Relaxed structures: PtAl with In on 6 of 12 Al sites

The cell and atoms relaxed within their starting symmetry. The learned potential PET-MAD chose the sites of any additives.

The crystal (Al6In6Pt12), relaxed in r2SCAN:
24
Lattice="7.0737 0.0165 -0.0199 -3.5226 6.1572 0.0213 -0.0245 0.0162 8.975" pbc="T T T"
Al 2.473 5.561 0.345
Al 2.898 2.437 0.35
In -1.724 4.371 0.381
Pt 3.619 0.087 1.205
In -0.002 2.058 1.59
Pt 1.858 3.979 2.25
Pt 4.474 2.68 2.368
Pt -2.867 5.699 2.426
In 5.292 0.311 3.519
In 2.34 1.398 3.519
In -0.615 4.457 3.503
In 3.51 4.107 4.549
Pt -0.035 2.057 4.705
Pt 4.19 1.638 5.712
Pt 1.021 4.762 5.731
Pt -1.764 5.926 5.765
Al 6.395 0.393 6.523
Al 1.751 2.327 6.515
Al -1.127 3.446 6.542
Pt 3.479 4.123 7.323
Al 3.526 0.031 7.602
Pt 1.103 0.73 8.429
Pt 5.266 1.769 8.407
Pt 0.781 3.775 8.435
